Crystal record: RbLi2BN2 (I4/mmm)

RbLi2BN2 was built from KLi2BN2 (I4/mmm; itself a constructed crystal) by replacing K by Rb.

We optimised the atoms and lattice with plane-wave r2SCAN in VASP, keeping the symmetry. We then ran the hybrid HSE06 (Quantum ESPRESSO) on the result.

Computing times, on virtual CPUs of a shared Intel Xeon server
Method | k-points | One run
r2SCAN (VASP) | 7×7×7 | not given
r2SCAN+D3(BJ) (GPAW) | 7×7×7 | 4.4 min on 2 CPUs
HSEsol (VASP) | 4×4×4 | not given
HSE06 (Quantum ESPRESSO) | 4×4×4 | not given
RPA@r2SCAN (VASP) | n/a | not given
HSE06+BSE (VASP) | 10×10×10 | not given
One run is the wall time to compute the 6-atom cell from scratch, at fixed geometry with those k-points, plus any analysis of its bands, orbitals and charges, which differs between methods. The time of a method with +BSE in its name includes its semilocal bands and screening, but not the run whose gap it borrows. The RPA's time for a cell covers about twenty starts of its program, on the primitive cell and several k-meshes, which count as one run.

For the thermal conductivity, force constants were fitted to randomly displaced supercells, with k-meshes of their own, for the phonons' Boltzmann equation with three-phonon, four-phonon and isotope scattering. The crystal is perfect, ordered and at its 0 K volume, and conduction and scattering by electrons are left out. With r2SCAN or PBEsol, half of about 90 measured crystals came within a fifth and nine in ten within a factor of 2, not counting the softest and most anharmonic, for which no value is given. Heat that tunnels between modes is added, by Wigner's formula. Where no program gave Born charges under r2SCAN, PBEsol's were used, which in eleven tests changed a value by up to 4%. Where vibrations are sensitive to thermal motion, as here, PBEsol has typically come out a sixth too low. A random alloy can conduct several times less than an ordered one, and tens of times less if its masses differ widely.

Property | Method and value
Band gap (eV) | r2SCAN gives 3.92, HSE06 gives 4.40
Formation energy (eV/atom) | r2SCAN gives −0.851
Volume per atom (Å³) | r2SCAN gives 12.45
Mean lattice thermal conductivity at 300 K (W/(m K)) | r2SCAN gives 3.16

In r2SCAN the gap is indirect; the valence edge is mainly N p; the conduction edge is mainly N s and Rb s. Excitons were added by the Bethe-Salpeter equation (HSE06+BSE, in VASP), on r2SCAN bands moved rigidly to the gap of HSE06. In tests, such excitons' binding energies lay 10 to 90% above those of published calculations. The ions are held still. In a polar crystal their screening weakens the real binding, at times severalfold if it is well under 1 eV. The equation's k-mesh and limited bands can put its refractive index 5% off, or 10% near the absorption edge. HSE06's gap is often 1 to 3 eV too narrow in a wide-gap crystal, and about 1 eV in a thin film, which puts the excitons too low by as much, and an index up to 15% too high. In HSE06+BSE, the lowest direct exciton's binding energy is 0.67 eV and the mean refractive index at 589 nm is 2.01. The binding energy counts from the smallest direct gap, and that exciton is dark or weak.

At 0 K, PBEsol in the program Quantum ESPRESSO finds no imaginary vibration at the zone centre. The RPA's numerical error is about 5 meV per atom in a crystal with a clear gap and 15 in one without, or at times three times that, so it doesn't resolve smaller differences. In RPA@r2SCAN (VASP), at the r2SCAN geometry, this crystal's formation energy from the elements is −0.784 eV/atom.

The crystal is tetragonal (I4/mmm). Its primitive cell in extended XYZ format, in Å:
6
Lattice="-4.0587 0 0 0 4.0587 0 2.0294 -2.0294 -4.5339" pbc="T T T"
Li -2.029 0 -2.267
Li 0 2.029 -2.267
B -2.029 2.029 0
N -2.029 2.029 -1.343
N 0 0 -3.191
Rb 0 0 0